Relaxed structures from a DFT study of randomly placed Ru atoms on Rh sites in RhAl (Pm-3m); 2.8 per 100 lattice sites, or 6% of the Rh sites

They can include metastable forms, forms that only their symmetry keeps from distorting, and reference structures, such as a clean host or a free molecule. Many lattices were held, and may come from another functional. Learned potentials proposed many of the starting structures, and made any amorphous part.

A periodic cell (106 Al, 100 Rh and 6 Ru atoms), relaxed in PBEsol with the lattice free:
212
Lattice="-0.0025 -11.8873 5.9419 2.9716 -5.9488 -11.8952 14.8572 2.9758 2.9728" pbc="T T T"
Al 4.448 -7.448 -10.397
Al 10.384 -4.474 -10.395
Ru 2.968 -8.921 -8.92
Rh 5.958 -8.92 -8.944
Rh 2.973 -5.934 -8.922
Rh 5.929 -5.943 -8.922
Ru 8.913 -5.948 -8.911
Rh 11.902 -5.945 -8.92
Al 4.471 -13.369 -7.425
Al 4.47 -10.392 -7.425
Al 7.405 -10.402 -7.414
Al 10.401 -10.402 -7.436
Al 4.458 -7.455 -7.435
Al 7.428 -7.433 -7.433
Al 10.389 -7.419 -7.443
Al 13.373 -7.429 -7.435
Al 4.458 -4.457 -7.437
Al 7.437 -4.467 -7.444
Al 10.384 -4.466 -7.444
Al 13.371 -4.459 -7.436
Al 16.357 -4.473 -7.423
Rh 2.968 -14.871 -5.952
Rh 5.947 -14.897 -5.953
Ru 5.94 -11.908 -5.956
Rh 8.935 -11.89 -5.951
Rh 11.892 -11.891 -5.952
Ru 5.95 -8.896 -5.951
Rh 11.888 -8.914 -5.953
Rh 14.855 -8.922 -5.951
Rh 14.839 -5.948 -5.953
Rh 5.946 -2.971 -5.954
Rh 11.876 -2.974 -5.955
Rh 14.854 -2.971 -5.968
Rh 2.949 -11.899 -5.95
Rh 2.953 -8.92 -5.933
Rh 8.938 -8.916 -5.945
Rh 2.984 -5.94 -5.948
Rh 5.94 -5.923 -5.949
Rh 8.915 -5.939 -5.927
Rh 11.886 -5.941 -5.943
Rh 2.977 -2.963 -5.949
Rh 8.908 -2.962 -5.942
Al 4.456 -16.353 -4.466
Al 7.436 -16.364 -4.454
Al 4.469 -13.366 -4.48
Al 7.413 -13.362 -4.48
Al 10.396 -13.375 -4.467
Al 13.37 -13.381 -4.467
Al 4.481 -10.401 -4.492
Al 7.402 -10.401 -4.491
Al 10.399 -10.401 -4.465
Al 13.371 -10.401 -4.466
Al 16.344 -10.402 -4.465
Al 4.469 -7.444 -4.477
Al 7.415 -7.442 -4.475
Al 10.396 -7.429 -4.462
Al 13.368 -7.429 -4.464
Al 16.354 -7.419 -4.473
Al 1.478 -4.472 -4.478
Al 4.458 -4.46 -4.466
Al 7.424 -4.459 -4.462
Al 10.394 -4.457 -4.461
Al 16.343 -4.459 -4.464
Al 13.378 -4.447 -4.454
Al 10.398 -1.486 -4.462
Al 13.382 -1.499 -4.455
Al 16.337 -1.494 -4.455
Rh 2.969 -14.857 -2.983
Rh 5.938 -14.859 -2.981
Rh 11.884 -14.86 -2.983
Rh 14.859 -14.865 -2.983
Rh 8.907 -14.839 -2.981
Rh 2.97 -11.886 -2.982
Rh 5.94 -11.886 -2.964
Rh 8.912 -11.881 -2.982
Rh 11.885 -11.889 -2.98
Rh 14.854 -11.891 -2.982
Rh 2.968 -8.919 -2.977
Rh 5.941 -8.913 -2.955
Rh 8.912 -8.92 -2.974
Rh 11.883 -8.918 -2.977
Rh 14.851 -8.919 -2.981
Rh 2.976 -5.952 -2.978
Rh 14.845 -5.96 -2.976
Rh 5.942 -5.946 -2.97
Rh 8.906 -5.95 -2.971
Rh 11.875 -5.946 -2.973
Rh 2.967 -2.981 -2.984
Rh 5.941 -2.989 -2.976
Rh 8.91 -2.973 -2.972
Rh 11.867 -2.972 -2.977
Ru 14.858 -2.974 -2.982
Al 4.457 -13.371 -1.496
Al 7.425 -13.369 -1.495
Al 10.393 -13.371 -1.495
Al 13.369 -13.377 -1.495
Al 16.344 -13.377 -1.493
Al 1.488 -10.401 -1.494
Al 4.455 -10.4 -1.492
Al 7.425 -10.401 -1.49
Al 10.395 -10.403 -1.491
Al 13.371 -10.402 -1.494
Al 16.343 -10.4 -1.494
Al 1.49 -7.433 -1.491
Al 4.454 -7.431 -1.488
Al 7.425 -7.432 -1.487
Al 10.393 -7.431 -1.489
Al 13.368 -7.428 -1.492
Al 16.341 -7.428 -1.494
Al 1.491 -4.46 -1.492
Al 4.455 -4.46 -1.491
Al 7.425 -4.458 -1.487
Al 10.393 -4.455 -1.487
Al 13.381 -4.445 -1.502
Al 16.333 -4.448 -1.504
Al 1.487 -1.491 -1.49
Al 4.466 -1.478 -1.499
Al 7.415 -1.473 -1.496
Al 10.398 -1.485 -1.488
Al 13.385 -1.497 -1.505
Rh 2.966 -11.885 -0.008
Rh 5.94 -11.886 -0.018
Rh 8.915 -11.883 -0.005
Rh 11.888 -11.891 -0.006
Rh 14.855 -11.883 -0.011
Rh 2.973 -8.919 0.001
Rh 5.94 -8.912 0.003
Rh 8.909 -8.917 0.004
Rh 11.882 -8.915 -0.006
Rh 14.854 -8.914 -0.007
Rh 2.969 -5.943 -0.004
Rh 5.941 -5.946 0
Rh 8.912 -5.942 0.001
Rh 11.885 -5.939 -0.006
Rh 14.854 -5.944 0
Rh 2.98 -2.97 -0.012
Rh 5.944 -2.979 -0.002
Rh 8.905 -2.964 0.002
Rh 11.882 -2.971 -0.001
Rh 14.858 -2.972 0.01
Rh 2.962 -0.014 0.002
Rh 5.942 -0.004 0.002
Rh 8.92 0 0.001
Rh 11.893 -0.003 -0.009
Rh 14.858 0.002 -0.007
Al 1.484 -13.375 1.477
Al 4.467 -13.364 1.489
Al 7.413 -13.361 1.491
Al 1.485 -10.402 1.484
Al 4.466 -10.411 1.496
Al 7.412 -10.41 1.498
Al 10.399 -10.401 1.482
Al 13.37 -10.4 1.479
Al 16.346 -10.396 1.476
Al 1.487 -7.43 1.487
Al 4.455 -7.428 1.489
Al 7.423 -7.427 1.491
Al 10.399 -7.427 1.483
Al 13.37 -7.425 1.481
Al 4.457 -4.456 1.487
Al 7.426 -4.455 1.489
Al 10.4 -4.451 1.485
Al 13.372 -4.454 1.484
Al 1.478 -4.444 1.497
Al 4.469 -1.476 1.5
Al 7.413 -1.473 1.502
Al 10.402 -1.482 1.485
Al 13.375 -1.485 1.483
Al 10.402 1.485 1.485
Al 13.373 1.485 1.483
Rh 2.973 -5.949 2.95
Rh 2.95 -11.893 2.965
Ru 5.938 -11.888 2.965
Rh 8.927 -11.886 2.968
Rh 11.884 -11.885 2.964
Rh 14.857 -11.869 2.962
Rh 2.967 -8.922 2.969
Rh 5.937 -8.895 2.976
Rh 8.915 -8.913 2.972
Rh 11.885 -8.911 2.968
Rh 14.855 -8.91 2.964
Rh 0.002 -5.959 2.972
Rh 5.943 -5.94 2.975
Rh 8.918 -5.941 2.972
Rh 11.886 -5.94 2.97
Rh 14.858 -5.943 2.972
Rh 5.947 -2.99 2.976
Rh 8.921 -2.97 2.972
Rh 11.893 -2.967 2.976
Rh 14.86 -2.973 2.969
Rh 11.888 0.001 2.966
Rh 14.859 0 2.952
Rh 14.854 2.971 2.967
Al 4.464 -10.418 4.45
Al 7.412 -10.412 4.448
Al 1.486 -10.407 4.459
Al 10.398 -10.402 4.455
Al 13.371 -10.401 4.45
Al 4.443 -7.418 4.471
Al 7.426 -7.429 4.459
Al 10.398 -7.43 4.458
Al 13.373 -7.426 4.456
Al 10.403 -4.452 4.458
Al 13.376 -4.452 4.461
Al 13.387 -1.471 4.472
Rh 5.943 -8.914 5.945
Rh 8.908 -8.922 5.943
Rh 11.884 -8.917 5.94
Rh 14.852 -8.913 5.937
Rh 11.885 -5.945 5.942
Rh 14.858 -5.943 5.947
Al 13.371 -7.429 7.429

A periodic cell (106 Al, 100 Rh and 6 Ru atoms), relaxed in PBEsol with the lattice free:
212
Lattice="-2.9694 11.8953 5.943 2.9707 -5.9511 11.8936 14.8496 2.9742 0.0004" pbc="T T T"
Al 1.487 1.488 1.487
Al 4.452 1.487 1.488
Al 7.422 1.487 1.487
Al 10.404 1.476 1.496
Al 7.415 4.47 1.499
Al 10.397 4.46 1.488
Al 13.369 4.46 1.487
Rh 2.969 -0.01 2.972
Rh 5.934 -0.006 2.972
Rh -0.001 2.958 2.976
Rh 2.969 2.966 2.981
Rh 5.94 2.954 2.981
Rh 8.912 2.971 2.975
Rh 11.886 2.981 2.969
Rh 14.854 2.972 2.976
Ru -0.009 5.949 2.974
Rh 2.971 5.946 2.974
Ru 5.948 5.947 2.975
Rh 8.928 5.948 2.972
Rh 11.882 5.945 2.972
Al 10.404 1.471 4.45
Al 13.353 1.47 4.45
Al 1.474 4.473 4.447
Al 4.467 4.472 4.449
Al 7.417 4.469 4.449
Al 1.474 7.421 4.445
Al 4.469 7.423 4.447
Al 7.417 7.426 4.448
Al 13.373 7.447 4.449
Al 1.486 -1.492 4.46
Al 4.455 -1.49 4.459
Al 1.487 1.482 4.46
Al 4.454 1.482 4.462
Al 7.425 1.482 4.462
Al 10.4 4.457 4.456
Al 13.367 4.457 4.457
Al -1.487 7.434 4.456
Al 10.396 7.436 4.457
Al 7.424 10.412 4.456
Al 10.404 10.42 4.466
Rh 2.972 -0.006 5.949
Rh 5.94 -0.005 5.947
Rh 8.903 -0.003 5.949
Rh 0.002 2.967 5.948
Rh 2.97 2.978 5.941
Rh 8.911 2.972 5.939
Rh 11.88 2.972 5.949
Rh 14.847 2.965 5.945
Rh 8.915 5.942 5.946
Rh 11.886 5.946 5.943
Rh 0.02 8.92 5.944
Rh 2.974 8.912 5.935
Rh 5.942 8.927 5.946
Rh 8.903 8.913 5.936
Rh 11.874 8.906 5.95
Rh 0.006 11.9 5.943
Rh 2.965 11.895 5.94
Rh 5.929 11.902 5.936
Rh 8.893 11.896 5.925
Ru 11.887 11.892 5.936
Rh 11.875 -0.006 5.969
Rh 14.849 -0.004 5.955
Rh 5.94 2.971 5.95
Rh 0.001 5.943 5.963
Rh 2.973 5.945 5.951
Rh 5.944 5.947 5.963
Al 1.483 -1.49 7.433
Al 4.467 -1.499 7.444
Al 10.383 -1.499 7.446
Al 1.486 1.485 7.428
Al 4.455 1.488 7.43
Al 7.426 1.486 7.432
Al 10.392 1.485 7.432
Al 13.362 1.483 7.435
Al 1.486 4.461 7.432
Al 4.456 4.461 7.432
Al 7.428 4.459 7.432
Al 10.397 4.459 7.429
Al 13.365 4.458 7.43
Al 1.487 7.433 7.429
Al 4.458 7.435 7.428
Al 7.428 7.435 7.43
Al 10.396 7.434 7.429
Al 13.365 7.434 7.432
Al -1.492 10.396 7.416
Al 1.487 10.406 7.423
Al 4.452 10.408 7.422
Al 7.435 10.421 7.435
Al 10.395 10.429 7.427
Al 13.354 10.418 7.42
Al 10.4 13.358 7.427
Al 7.426 -1.511 7.456
Rh 2.946 -2.973 8.919
Ru 5.92 -2.972 8.921
Ru 8.929 -2.974 8.92
Rh 2.965 0.003 8.914
Rh 5.937 0.021 8.915
Rh 8.912 0.019 8.918
Rh 11.883 0 8.924
Rh 14.846 -0.001 8.925
Rh 0.001 2.972 8.92
Rh 2.97 2.976 8.916
Rh 5.939 2.978 8.922
Rh 8.91 2.979 8.918
Rh 11.878 2.973 8.922
Rh 14.846 2.973 8.916
Rh 0.001 5.948 8.919
Rh 2.972 5.947 8.921
Rh 5.941 5.945 8.921
Rh 8.911 5.943 8.92
Rh 11.881 5.942 8.918
Rh 0.007 8.918 8.918
Rh 2.971 8.919 8.909
Rh 5.939 8.918 8.91
Rh 8.914 8.906 8.911
Rh 11.883 8.913 8.922
Rh 5.92 11.892 8.913
Ru 8.907 11.893 8.917
Rh 11.897 11.892 8.933
Al 4.469 -4.448 10.4
Al 1.485 -1.488 10.406
Al 4.468 -1.498 10.396
Al 7.425 -1.51 10.385
Al 10.384 -1.502 10.399
Al 13.367 -1.489 10.413
Al 16.338 -1.487 10.41
Al 1.486 1.485 10.403
Al 4.457 1.484 10.406
Al 7.425 1.485 10.407
Al 10.392 1.483 10.407
Al 13.362 1.484 10.409
Al 1.488 4.463 10.407
Al 4.458 4.46 10.411
Al 7.422 4.461 10.412
Al 10.392 4.46 10.408
Al 13.364 4.458 10.406
Al 1.488 7.434 10.404
Al 4.458 7.436 10.404
Al 7.427 7.437 10.403
Al 10.394 7.435 10.403
Al 13.369 7.435 10.406
Al 4.456 10.407 10.401
Al 7.436 10.418 10.391
Al 10.384 10.418 10.393
Al 13.366 10.408 10.405
Rh 2.974 -5.935 11.893
Rh 2.968 -2.975 11.895
Rh 5.939 -2.967 11.922
Rh 8.911 -2.979 11.914
Rh 11.883 -2.976 11.905
Rh 14.851 -2.971 11.893
Rh 2.972 -0.006 11.87
Rh 5.943 -0.003 11.886
Rh 8.908 -0.004 11.877
Rh 11.879 -0.007 11.889
Rh 14.853 0.004 11.898
Rh 2.971 2.972 11.886
Rh 5.94 2.965 11.9
Rh 8.908 2.976 11.891
Rh 11.873 2.969 11.894
Rh 14.845 2.972 11.886
Rh 2.975 5.949 11.893
Rh 5.937 5.949 11.893
Rh 11.879 5.947 11.887
Rh 14.853 5.943 11.889
Rh 0.006 5.95 11.893
Rh 8.906 5.951 11.895
Rh 0 8.919 11.89
Rh 2.97 8.92 11.869
Rh 5.946 8.923 11.866
Rh 8.915 8.918 11.89
Rh 11.881 8.922 11.89
Al 4.445 -1.476 13.393
Al 7.436 -1.479 13.394
Al 1.497 1.472 13.386
Al 4.445 1.468 13.389
Al 7.436 1.469 13.39
Al 10.384 1.472 13.389
Al 13.363 1.484 13.38
Al 16.347 1.497 13.39
Al 1.489 4.46 13.379
Al 4.455 4.458 13.381
Al 7.423 4.46 13.38
Al 10.394 4.461 13.379
Al 13.364 4.459 13.377
Al 1.499 7.445 13.392
Al 7.414 7.448 13.389
Al 10.397 7.436 13.378
Al 13.368 7.436 13.376
Al 4.456 7.459 13.403
Al 10.397 10.405 13.381
Al 13.366 10.407 13.38
Rh 14.848 5.946 14.843
Rh 2.972 2.981 14.86
Rh 5.943 2.969 14.863
Rh 8.913 2.987 14.864
Rh 11.88 2.977 14.864
Rh 14.83 2.968 14.861
Rh -0.001 5.948 14.862
Rh 2.967 5.927 14.868
Rh 5.942 5.93 14.865
Rh 8.91 5.948 14.862
Rh 11.879 5.949 14.856
Rh 8.936 8.92 14.867
Rh 11.889 8.917 14.867
Al 4.456 4.456 16.348
Al 7.424 4.458 16.349
Al 7.413 7.447 16.341
Al 4.453 7.46 16.33
Al 1.478 4.447 16.359
Al 10.396 7.435 16.352
Al 13.38 7.422 16.36

A periodic cell (106 Al, 100 Rh and 6 Ru atoms), relaxed in PBEsol with the lattice free:
212
Lattice="-0.0015 -5.9441 11.8914 -8.9151 8.9125 5.9451 -11.8894 -8.916 -2.9712" pbc="T T T"
Al -13.374 -7.428 -1.489
Al -10.396 -7.418 -1.497
Rh -11.892 -8.915 -0.002
Rh -14.862 -5.947 0.002
Rh -11.892 -5.946 0.003
Rh -8.918 -5.944 0.023
Rh -8.916 -2.972 0.007
Rh -5.949 -2.976 -0.003
Al -13.373 -7.43 1.489
Al -10.405 -7.429 1.493
Al -16.345 -4.462 1.49
Al -13.373 -4.46 1.49
Al -10.404 -4.461 1.493
Al -7.432 -4.459 1.494
Al -4.461 -4.457 1.487
Al -13.373 -1.489 1.486
Al -10.401 -1.489 1.487
Al -7.43 -1.489 1.489
Al -4.459 -1.488 1.483
Al -1.485 -1.483 1.482
Al -4.458 1.483 1.485
Rh -11.886 -8.917 2.97
Rh -8.914 -8.914 2.958
Rh -11.89 -5.953 2.982
Rh -14.857 -5.937 2.975
Rh -8.921 -5.939 2.984
Rh -5.945 -5.943 2.984
Rh -17.836 -2.982 2.974
Rh -14.866 -2.97 2.968
Rh -11.889 -2.973 2.959
Rh -8.916 -2.971 2.975
Rh -5.944 -2.973 2.972
Rh -2.971 -2.971 2.952
Rh -17.833 -0.021 2.989
Rh -14.852 -0.007 2.978
Rh -11.884 -0.001 2.973
Rh -8.917 -0.006 2.978
Rh -5.941 -0.008 2.973
Rh -2.971 0.001 2.964
Rh -8.913 2.965 2.974
Rh -5.943 2.961 2.973
Al -16.358 1.493 4.45
Al -13.395 -10.402 4.464
Al -10.39 -10.392 4.475
Al -13.385 -7.444 4.475
Al -10.394 -7.443 4.476
Al -7.439 -7.439 4.474
Al -16.348 -4.458 4.458
Al -7.429 -4.455 4.466
Al -13.367 -4.447 4.47
Al -10.416 -4.448 4.475
Al -4.447 -4.446 4.472
Al -19.32 -1.486 4.459
Al -16.349 -1.485 4.459
Al -13.368 -1.494 4.47
Al -10.414 -1.496 4.473
Al -7.43 -1.487 4.463
Al -4.445 -1.495 4.469
Al -1.493 -1.495 4.47
Al -13.377 1.486 4.458
Al -10.402 1.484 4.461
Al -7.428 1.481 4.461
Al -4.455 1.485 4.46
Al -13.376 4.454 4.456
Al -10.399 4.456 4.458
Al -7.426 4.453 4.46
Rh -11.894 -11.894 5.946
Ru -14.871 -8.915 5.95
Rh -11.892 -8.926 5.948
Ru -8.908 -8.908 5.945
Rh -11.892 -5.955 5.949
Rh -14.866 -5.928 5.945
Rh -8.915 -5.925 5.949
Rh -5.942 -5.944 5.948
Rh -17.838 -2.974 5.942
Rh -14.88 -2.968 5.945
Ru -11.893 -2.968 5.947
Rh -8.906 -2.966 5.949
Rh -5.953 -2.967 5.95
Ru -2.971 -2.974 5.942
Rh -17.836 -0.002 5.95
Rh -14.867 0.006 5.944
Rh -11.892 0.018 5.947
Rh -8.919 0.003 5.947
Rh -5.948 0.001 5.943
Rh -2.972 0.015 5.928
Rh -14.86 2.971 5.95
Rh -11.888 2.973 5.944
Rh -8.915 2.971 5.945
Rh -5.942 2.965 5.948
Rh -11.889 5.94 5.938
Rh -8.913 5.943 5.938
Al -13.388 -10.392 7.423
Al -10.382 -10.402 7.428
Al -16.339 -7.441 7.421
Al -13.387 -7.444 7.422
Al -10.395 -7.444 7.421
Al -7.441 -7.438 7.423
Al -4.459 -7.432 7.433
Al -16.348 -4.457 7.432
Al -7.431 -4.455 7.433
Al -13.369 -4.447 7.425
Al -10.416 -4.448 7.423
Al -4.448 -4.448 7.422
Al -1.495 -4.447 7.423
Al -19.319 -1.487 7.433
Al -16.347 -1.486 7.432
Al -13.37 -1.496 7.424
Al -10.417 -1.496 7.424
Al -7.433 -1.486 7.433
Al -4.437 -1.486 7.432
Al -16.346 1.487 7.439
Al -13.377 1.486 7.435
Al -10.405 1.487 7.434
Al -7.433 1.485 7.433
Al -4.448 1.476 7.441
Al -10.401 4.459 7.429
Al -7.431 4.457 7.431
Rh -11.905 -11.886 8.911
Ru -8.919 -11.888 8.926
Rh -14.87 -8.914 8.941
Rh -11.894 -8.918 8.925
Rh -8.917 -8.899 8.937
Rh -5.941 -8.917 8.92
Rh -17.829 -5.953 8.895
Rh -11.89 -5.954 8.914
Rh -2.978 -5.953 8.918
Rh -14.856 -5.941 8.916
Rh -8.921 -5.935 8.917
Rh -5.947 -5.945 8.911
Rh -20.785 -2.973 8.927
Rh -17.83 -2.975 8.908
Rh -14.87 -2.973 8.927
Rh -11.893 -2.974 8.937
Rh -8.921 -2.971 8.923
Rh -5.951 -2.975 8.921
Rh -2.979 -2.99 8.934
Rh -14.854 -0.005 8.916
Rh -11.889 -0.002 8.922
Rh -8.926 -0.004 8.916
Rh -5.963 -0.005 8.913
Rh -11.889 2.97 8.917
Rh -8.924 2.974 8.919
Rh -5.951 2.972 8.912
Rh -8.914 5.942 8.913
Al -13.376 -10.404 10.404
Al -10.394 -10.413 10.395
Al -7.444 -10.413 10.396
Al -16.356 -7.421 10.415
Al -13.375 -7.431 10.405
Al -10.404 -7.431 10.403
Al -7.433 -7.429 10.402
Al -4.462 -7.432 10.4
Al -19.305 -4.47 10.414
Al -16.357 -4.471 10.414
Al -13.375 -4.463 10.405
Al -10.404 -4.462 10.403
Al -7.432 -4.459 10.401
Al -4.462 -4.46 10.401
Al -1.488 -4.457 10.403
Al -16.356 -1.48 10.418
Al -13.376 -1.491 10.409
Al -10.402 -1.488 10.408
Al -7.432 -1.487 10.404
Al -4.45 -1.476 10.395
Al -13.374 1.481 10.408
Al -10.402 1.483 10.406
Al -7.432 1.483 10.401
Al -10.409 4.469 10.417
Al -7.431 4.459 10.405
Rh -14.859 -8.922 11.895
Rh -11.885 -8.923 11.89
Ru -17.832 -5.958 11.887
Rh -14.846 -5.946 11.897
Rh -11.885 -5.948 11.891
Rh -8.917 -5.945 11.894
Rh -5.948 -5.948 11.888
Rh -2.979 -5.947 11.888
Rh -0.008 -5.946 11.889
Rh -17.828 -2.979 11.875
Rh -14.85 -2.979 11.892
Rh -11.881 -2.978 11.896
Rh -8.914 -2.977 11.894
Rh -5.944 -2.975 11.888
Rh -2.979 -2.976 11.896
Rh -14.843 -0.008 11.896
Rh -11.883 -0.009 11.894
Rh -8.914 -0.002 11.894
Rh -5.949 -0.006 11.89
Rh -11.886 2.95 11.89
Rh -8.914 2.967 11.888
Al -16.358 -7.423 13.37
Al -19.297 -4.46 13.375
Al -16.369 -4.463 13.379
Al -13.374 -4.462 13.38
Al -10.401 -4.463 13.38
Al -7.429 -4.464 13.379
Al -16.369 -1.491 13.376
Al -13.374 -1.492 13.379
Al -10.399 -1.49 13.379
Al -7.428 -1.49 13.377
Al -4.459 -1.489 13.378
Al -10.398 1.483 13.378
Al -7.418 1.494 13.386
Rh -14.852 -2.977 14.859
Rh -11.885 -2.976 14.864
Rh -11.885 -0.007 14.864
Rh -8.915 -0.008 14.863
Rh -5.944 -0.026 14.864
Rh -8.932 2.97 14.861
Al -10.401 1.484 16.346
Al -7.42 1.495 16.337
